Relaxed structures: Ge/Si0.15625Ge0.84375 on Si0.75Ge0.25(001)

Each layer is strained to the substrate's lattice, and an alloy is one quasirandom cell.

A superlattice of the two layers (Ge88Si8), relaxed in r2SCAN:
96
Lattice="7.7584 0 0 0 7.7584 0 0 0 34.4297" pbc="T T T"
Ge 3.884 0.031 0.708
Ge 7.755 0.007 0.735
Ge 3.885 3.848 0.696
Ge 7.754 3.871 0.733
Ge 1.948 0.011 2.16
Ge 5.812 0.005 2.169
Ge 1.95 3.868 2.156
Ge 5.81 3.874 2.165
Ge 1.942 1.94 3.612
Ge 5.817 1.94 3.613
Ge 1.945 5.818 3.595
Ge 5.814 5.818 3.604
Ge 0.002 5.818 5.043
Ge 0 1.94 5.053
Ge 3.88 1.94 5.056
Ge 3.878 5.818 5.051
Ge 0.001 3.881 6.494
Ge 3.879 3.88 6.497
Ge 0.001 7.756 6.493
Ge 3.879 7.757 6.496
Ge 1.939 -0.001 7.939
Ge 1.939 3.88 7.939
Ge 5.82 3.88 7.938
Ge 5.82 7.757 7.938
Ge 1.94 1.94 9.382
Ge 5.819 1.94 9.382
Ge 1.94 5.818 9.382
Ge 5.819 5.818 9.383
Ge 0.001 1.94 10.825
Ge 3.879 1.941 10.827
Ge 0 5.818 10.824
Ge 3.879 5.817 10.826
Ge 0 3.88 12.269
Ge 3.879 3.881 12.275
Ge 0.001 7.757 12.267
Ge 3.879 7.757 12.268
Ge 1.936 3.882 13.719
Ge 5.823 3.88 13.716
Ge 1.939 7.756 13.712
Ge 5.819 7.757 13.709
Ge 1.936 1.935 15.156
Ge 5.822 1.935 15.154
Ge 1.934 5.823 15.169
Ge 5.824 5.823 15.159
Ge 3.88 1.938 16.59
Ge 7.757 1.914 16.605
Ge 3.885 5.82 16.6
Ge 7.752 5.845 16.625
Ge 3.884 0.005 18.037
Si 7.751 0.012 18.029
Ge 3.884 3.875 18.036
Ge 7.752 3.869 18.032
Ge 1.906 0.007 19.437
Ge 5.85 0.034 19.462
Ge 5.821 3.846 19.488
Ge 1.936 3.873 19.464
Ge 1.951 1.934 20.907
Si 5.807 1.934 20.906
Ge 1.924 5.825 20.881
Ge 5.834 5.824 20.881
Si 3.904 1.935 22.273
Ge 7.73 1.939 22.328
Ge 3.879 5.823 22.293
Ge 7.758 5.819 22.351
Ge 3.884 0.031 23.699
Si 7.755 0.005 23.724
Ge 3.884 3.848 23.699
Si 7.755 3.874 23.724
Ge 1.917 0.008 25.121
Ge 5.842 0.004 25.126
Ge 1.913 3.872 25.126
Ge 5.847 3.876 25.132
Ge 1.927 1.936 26.575
Ge 5.832 1.936 26.575
Ge 1.931 5.822 26.569
Ge 5.828 5.823 26.569
Ge 0 1.912 28.033
Ge 3.88 1.939 27.994
Ge 3.883 5.819 28
Ge 7.754 5.846 28.038
Ge 3.883 0.004 29.438
Si 7.753 0.008 29.45
Ge 3.884 3.875 29.439
Ge 7.753 3.872 29.451
Ge 1.915 0.007 30.849
Ge 5.842 0.033 30.872
Ge 5.815 3.846 30.899
Ge 1.943 3.873 30.875
Ge 1.964 1.933 32.317
Si 5.794 1.933 32.316
Ge 1.935 5.825 32.291
Ge 5.823 5.824 32.29
Si 3.905 1.932 33.702
Ge 7.731 1.939 33.71
Ge 3.88 5.825 33.722
Ge 7.757 5.819 33.736
